Relaxed structures from a DFT study of N on O's site in free-standing monolayer BiOCl

They can include metastable forms and reference structures, such as a clean host or a free molecule. Learned potentials proposed many of the starting structures, and made any amorphous part.

A slab (Bi50Cl50NO49, charge +1), relaxed in rev-vdW-DF2:
150
Lattice="19.3842 0 0 0 19.3842 0 0 0 21" pbc="T T F"
Cl 19.297 3.945 7.742
Cl 0.066 19.321 7.684
Cl 3.932 19.337 7.713
Cl 7.763 0.02 7.802
Cl 11.64 0.014 7.806
Cl 15.487 0.004 7.814
Cl 3.838 3.91 7.83
Cl 7.711 3.896 7.827
Cl 11.631 3.905 7.821
Cl 15.495 3.989 7.847
Cl 3.729 7.624 7.82
Cl 0.045 7.702 7.835
Cl 7.684 7.702 7.835
Cl 11.613 7.76 7.82
Cl 0.009 11.622 7.819
Cl 3.878 11.589 7.814
Cl 7.733 11.577 7.822
Cl 11.616 11.612 7.817
Cl 15.515 11.625 7.821
Cl 0.019 15.471 7.792
Cl 3.92 15.454 7.79
Cl 7.774 15.487 7.803
Cl 11.631 15.506 7.808
Cl 15.514 15.512 7.813
Cl 15.534 7.755 7.851
Bi 2.005 1.69 8.942
Bi 5.836 1.924 9.184
Bi 9.72 1.93 9.181
Bi 13.614 1.942 9.187
Bi 17.566 2.078 9.2
Bi 5.777 5.765 9.217
Bi 9.687 5.819 9.192
Bi 13.569 5.838 9.203
Bi 1.877 5.952 9.162
Bi 5.811 9.686 9.226
Bi 9.689 9.688 9.199
Bi 13.555 9.714 9.203
Bi 17.417 9.736 9.229
Bi 1.931 9.759 9.214
Bi 1.95 13.562 9.206
Bi 5.831 13.552 9.199
Bi 9.701 13.565 9.196
Bi 13.58 13.593 9.196
Bi 17.451 13.605 9.197
Bi 1.961 17.344 9.171
Bi 5.851 17.405 9.184
Bi 9.724 17.441 9.179
Bi 13.61 17.472 9.173
Bi 17.497 17.507 9.196
Bi 17.433 5.837 9.274
N 0.184 1.951 10.318
O 5.819 0.005 10.445
O 17.536 0.074 10.446
O 3.834 1.962 10.428
O 0.045 17.442 10.445
O 2.036 19.305 10.385
O 9.704 0.005 10.465
O 13.597 0.017 10.468
O 7.761 1.942 10.467
O 11.647 1.946 10.467
O 15.518 1.987 10.493
O 5.815 3.85 10.531
O 9.7 3.875 10.474
O 13.565 3.896 10.489
O 3.727 5.68 10.51
O 7.738 5.792 10.482
O 11.618 5.825 10.487
O 15.495 5.838 10.529
O 5.743 7.688 10.496
O 9.671 7.747 10.492
O 1.915 7.78 10.47
O 13.559 7.779 10.497
O 17.448 7.789 10.535
O 0 9.729 10.499
O 3.863 9.68 10.503
O 7.722 9.651 10.488
O 11.618 9.693 10.48
O 15.501 9.719 10.493
O 1.945 11.645 10.503
O 5.823 11.605 10.485
O 9.681 11.61 10.481
O 13.562 11.642 10.484
O 17.442 11.654 10.494
O 7.77 13.548 10.489
O 0.005 13.585 10.482
O 3.902 13.552 10.48
O 11.63 13.573 10.478
O 15.51 13.587 10.478
O 1.966 15.484 10.485
O 5.858 15.484 10.47
O 9.702 15.509 10.466
O 13.582 15.527 10.468
O 17.459 15.532 10.468
O 3.926 17.391 10.455
O 7.771 17.449 10.47
O 11.644 17.46 10.463
O 15.547 17.482 10.459
O 1.015 3.158 10.571
O 17.458 3.926 10.603
O 0.014 5.841 10.632
Bi 11.667 0.005 11.746
Bi 15.576 0.037 11.727
Bi 11.655 15.526 11.748
Bi 3.889 19.344 11.718
Bi 7.787 19.364 11.731
Bi 0.11 0.123 11.756
Bi 4.005 3.776 11.838
Bi 7.814 3.863 11.765
Bi 11.629 3.879 11.757
Bi 15.431 3.873 11.785
Bi 3.848 7.735 11.767
Bi 7.749 7.735 11.757
Bi 11.619 7.757 11.771
Bi 15.468 7.798 11.787
Bi 19.364 7.87 11.807
Bi 3.887 11.632 11.786
Bi 7.762 11.625 11.773
Bi 11.63 11.64 11.763
Bi 15.497 11.674 11.773
Bi 19.372 11.696 11.786
Bi 3.91 15.494 11.771
Bi 7.781 15.496 11.761
Bi 0.002 15.563 11.76
Bi 15.53 15.55 11.755
Bi 19.177 4.151 12.124
Cl 9.688 1.939 13.144
Cl 5.773 9.628 13.149
Cl 9.656 9.663 13.146
Cl 9.69 13.558 13.143
Cl 13.563 13.585 13.141
Cl 17.446 13.591 13.148
Cl 2.021 17.404 13.122
Cl 5.835 17.447 13.13
Cl 17.451 17.435 13.12
Cl 9.696 17.464 13.13
Cl 13.588 17.468 13.121
Cl 1.959 1.814 13.219
Cl 13.573 1.943 13.156
Cl 17.475 1.909 13.193
Cl 5.753 1.992 13.171
Cl 5.7 5.692 13.166
Cl 1.888 5.75 13.207
Cl 9.664 5.807 13.159
Cl 13.537 5.835 13.169
Cl 1.957 9.689 13.166
Cl 13.549 9.713 13.16
Cl 17.443 9.739 13.176
Cl 5.844 13.543 13.154
Cl 1.959 13.561 13.151
Cl 17.369 5.959 13.316

A slab (Bi50Cl50NO49, net moment 1 μB), relaxed in rev-vdW-DF2:
150
Lattice="19.3842 0 0 0 19.3842 0 0 0 21" pbc="T T F"
Cl 7.759 -0.001 7.824
Cl 11.634 0.004 7.827
Cl -0.001 3.891 7.846
Cl 3.906 3.91 7.818
Cl 7.76 3.874 7.825
Cl 11.634 3.869 7.828
Cl 15.506 3.878 7.827
Cl 3.888 7.767 7.822
Cl 7.762 7.758 7.822
Cl 11.63 7.752 7.824
Cl 15.498 7.759 7.825
Cl 19.381 7.765 7.823
Cl 3.875 11.632 7.822
Cl 7.758 11.633 7.821
Cl 11.631 11.632 7.822
Cl 15.507 11.631 7.823
Cl 19.381 11.63 7.824
Cl 3.885 15.495 7.815
Cl 7.76 15.503 7.821
Cl 11.63 15.508 7.822
Cl 15.499 15.502 7.816
Cl 19.38 15.495 7.816
Cl 3.907 19.35 7.812
Cl 15.502 19.38 7.82
Cl 19.381 19.366 7.825
Bi 1.925 1.934 9.244
Bi 5.808 1.941 9.22
Bi 9.689 1.939 9.218
Bi 13.564 1.94 9.228
Bi 1.947 5.819 9.218
Bi 5.816 5.818 9.216
Bi 9.69 5.815 9.221
Bi 13.565 5.819 9.225
Bi 17.437 5.82 9.223
Bi 1.938 9.689 9.22
Bi 5.816 9.691 9.219
Bi 9.692 9.693 9.219
Bi 13.567 9.691 9.22
Bi 17.446 9.688 9.221
Bi 1.938 13.563 9.214
Bi 5.818 13.565 9.217
Bi 9.691 13.566 9.218
Bi 13.564 13.564 9.218
Bi 17.445 13.561 9.215
Bi 1.956 17.435 9.196
Bi 5.819 17.443 9.211
Bi 9.69 17.445 9.22
Bi 13.56 17.441 9.22
Bi 17.425 17.43 9.201
Bi 17.434 1.93 9.271
O 9.691 0 10.5
N 0 1.939 10.498
O 3.877 1.936 10.513
O 7.75 1.938 10.498
O 11.63 1.937 10.503
O 15.508 1.935 10.524
O 1.972 3.909 10.501
O 5.816 3.879 10.497
O 9.692 3.875 10.501
O 13.569 3.877 10.506
O 17.41 3.908 10.511
O -0.001 5.816 10.488
O 3.894 5.832 10.501
O 7.757 5.816 10.503
O 11.629 5.815 10.504
O 15.49 5.83 10.508
O 1.941 7.755 10.505
O 5.824 7.762 10.5
O 9.693 7.754 10.499
O 13.56 7.758 10.502
O 17.442 7.755 10.507
O -0.001 9.688 10.502
O 3.878 9.695 10.498
O 7.758 9.697 10.5
O 11.628 9.695 10.502
O 15.504 9.694 10.5
O 1.937 11.63 10.499
O 5.816 11.631 10.502
O 9.693 11.631 10.5
O 13.568 11.631 10.501
O 17.446 11.629 10.5
O -0.001 13.567 10.496
O 3.876 13.568 10.496
O 7.756 13.567 10.499
O 11.629 13.567 10.5
O 15.505 13.568 10.497
O 1.938 15.507 10.493
O 5.819 15.499 10.499
O 9.692 15.506 10.499
O 13.563 15.501 10.5
O 17.444 15.506 10.495
O 3.891 17.429 10.491
O 7.755 17.442 10.5
O 11.629 17.443 10.502
O 15.491 17.429 10.498
O 19.381 17.447 10.472
O 1.97 19.348 10.487
O 17.407 19.345 10.497
O 5.817 19.381 10.494
O 13.567 19.382 10.502
Bi 19.378 19.368 11.72
Bi 7.752 0 11.779
Bi 11.625 0 11.784
Bi 3.88 3.887 11.786
Bi 7.752 3.877 11.781
Bi 11.626 3.877 11.785
Bi 15.499 3.893 11.801
Bi 19.382 3.858 11.759
Bi 0.001 7.744 11.781
Bi 3.88 7.754 11.786
Bi 7.753 7.755 11.781
Bi 11.627 7.756 11.783
Bi 15.505 7.756 11.79
Bi 0 11.625 11.782
Bi 3.877 11.628 11.779
Bi 7.755 11.629 11.782
Bi 11.629 11.629 11.783
Bi 15.506 11.627 11.78
Bi 0.001 15.499 11.77
Bi 3.881 15.502 11.773
Bi 7.753 15.505 11.78
Bi 11.626 15.503 11.782
Bi 15.502 15.498 11.777
Bi 3.884 19.374 11.778
Bi 15.492 19.366 11.793
Cl 1.953 1.937 13.156
Cl 5.827 1.933 13.177
Cl 9.691 1.934 13.176
Cl 13.557 1.932 13.182
Cl 17.429 1.935 13.17
Cl 1.976 5.847 13.184
Cl 5.83 5.826 13.179
Cl 9.693 5.813 13.178
Cl 13.556 5.823 13.185
Cl 17.409 5.847 13.188
Cl 1.937 9.7 13.175
Cl 5.82 9.702 13.179
Cl 9.694 9.697 13.179
Cl 13.564 9.7 13.18
Cl 17.445 9.699 13.176
Cl 1.929 13.576 13.172
Cl 5.813 13.57 13.176
Cl 9.693 13.57 13.178
Cl 13.57 13.57 13.178
Cl 17.452 13.575 13.172
Cl 5.818 17.437 13.176
Cl 9.692 17.445 13.177
Cl 13.566 17.438 13.182
Cl 17.451 17.449 13.176
Cl 1.93 17.453 13.172

A slab (Bi50Cl50NO49, charge -1), relaxed in rev-vdW-DF2:
150
Lattice="19.3842 0 0 0 19.3842 0 0 0 21" pbc="T T F"
Cl -0.001 3.888 7.789
Cl 3.933 3.93 7.807
Cl 7.76 3.882 7.813
Cl 11.623 3.882 7.812
Cl 15.447 3.929 7.804
Cl -0.001 7.771 7.806
Cl 3.89 7.768 7.812
Cl 7.761 7.763 7.806
Cl 11.624 7.764 7.806
Cl 15.492 7.773 7.811
Cl 0.002 11.629 7.816
Cl 3.876 11.629 7.813
Cl 7.758 11.63 7.807
Cl 11.628 11.632 7.807
Cl 15.511 11.63 7.813
Cl 0.002 15.487 7.805
Cl 3.895 15.489 7.811
Cl 7.763 15.498 7.806
Cl 11.624 15.498 7.807
Cl 15.494 15.489 7.812
Cl 3.935 19.329 7.806
Cl 15.45 19.328 7.805
Cl 0.002 19.364 7.79
Cl 7.761 19.38 7.813
Cl 11.621 19.381 7.813
Bi 1.869 1.943 9.235
Bi 5.786 1.939 9.221
Bi 9.694 1.936 9.215
Bi 13.602 1.939 9.22
Bi 17.517 1.943 9.234
Bi 1.949 5.821 9.224
Bi 5.817 5.819 9.212
Bi 9.694 5.813 9.219
Bi 13.573 5.818 9.21
Bi 17.445 5.822 9.223
Bi 1.936 9.695 9.227
Bi 5.816 9.694 9.224
Bi 9.692 9.694 9.219
Bi 13.569 9.692 9.223
Bi 17.448 9.693 9.227
Bi 1.933 13.574 9.227
Bi 5.814 13.57 9.223
Bi 9.691 13.566 9.219
Bi 13.567 13.569 9.224
Bi 17.447 13.574 9.227
Bi 1.941 17.447 9.224
Bi 5.812 17.443 9.212
Bi 9.69 17.445 9.22
Bi 13.57 17.443 9.212
Bi 17.44 17.448 9.224
O 9.692 0.004 10.495
N 0 1.942 10.5
O 3.88 1.939 10.524
O 7.749 1.939 10.494
O 11.635 1.939 10.493
O 15.504 1.938 10.521
O 1.974 3.913 10.501
O 5.816 3.883 10.496
O 9.692 3.874 10.495
O 13.569 3.883 10.493
O 17.409 3.912 10.498
O -0.001 5.818 10.477
O 3.896 5.834 10.5
O 7.761 5.816 10.501
O 11.625 5.816 10.5
O 15.489 5.835 10.499
O 1.944 7.753 10.504
O 5.827 7.766 10.5
O 9.692 7.758 10.495
O 13.557 7.767 10.499
O 17.44 7.753 10.503
O 0 9.686 10.505
O 3.877 9.699 10.499
O 7.759 9.697 10.5
O 11.626 9.697 10.499
O 15.508 9.7 10.498
O 1.934 11.63 10.503
O 5.818 11.63 10.505
O 9.692 11.63 10.5
O 13.566 11.631 10.505
O 17.45 11.631 10.504
O 0 13.574 10.505
O 3.877 13.561 10.498
O 7.759 13.563 10.5
O 11.625 13.563 10.5
O 15.507 13.562 10.499
O 1.945 15.508 10.504
O 5.828 15.495 10.5
O 9.691 15.503 10.496
O 13.556 15.495 10.5
O 17.439 15.507 10.504
O 0 17.443 10.477
O 3.896 17.428 10.5
O 7.76 17.445 10.502
O 11.623 17.444 10.502
O 15.488 17.427 10.499
O 1.974 19.35 10.5
O 17.411 19.349 10.499
O 5.816 19.379 10.496
O 13.568 19.378 10.495
Bi 7.752 0.004 11.773
Bi 11.634 0.003 11.772
Bi 15.507 -0.001 11.775
Bi 0 0.076 11.765
Bi 0.003 3.812 11.763
Bi 3.881 3.885 11.777
Bi 7.755 3.874 11.772
Bi 11.635 3.874 11.771
Bi 15.509 3.887 11.774
Bi 0.005 7.728 11.778
Bi 3.883 7.755 11.788
Bi 7.758 7.754 11.777
Bi 11.632 7.753 11.776
Bi 15.508 7.754 11.788
Bi -0.001 11.635 11.784
Bi 3.877 11.633 11.781
Bi 7.758 11.632 11.781
Bi 11.63 11.631 11.782
Bi 15.508 11.632 11.781
Bi -0.001 15.542 11.779
Bi 3.878 15.511 11.788
Bi 7.753 15.509 11.777
Bi 11.63 15.508 11.777
Bi 15.505 15.511 11.788
Bi 3.878 19.382 11.775
Cl 1.95 1.939 13.211
Cl 5.835 1.938 13.194
Cl 9.69 1.94 13.182
Cl 13.546 1.938 13.191
Cl 17.427 1.934 13.209
Cl 5.83 5.829 13.189
Cl 9.69 5.814 13.187
Cl 13.551 5.828 13.187
Cl 1.99 5.867 13.194
Cl 17.387 5.869 13.194
Cl 1.939 9.693 13.187
Cl 5.821 9.697 13.194
Cl 9.691 9.694 13.192
Cl 13.56 9.7 13.194
Cl 17.444 9.695 13.186
Cl 1.942 13.561 13.185
Cl 5.823 13.558 13.194
Cl 9.692 13.563 13.193
Cl 13.56 13.558 13.193
Cl 17.445 13.56 13.187
Cl 1.993 17.384 13.194
Cl 5.833 17.43 13.188
Cl 9.691 17.447 13.187
Cl 13.55 17.43 13.188
Cl 17.393 17.385 13.194
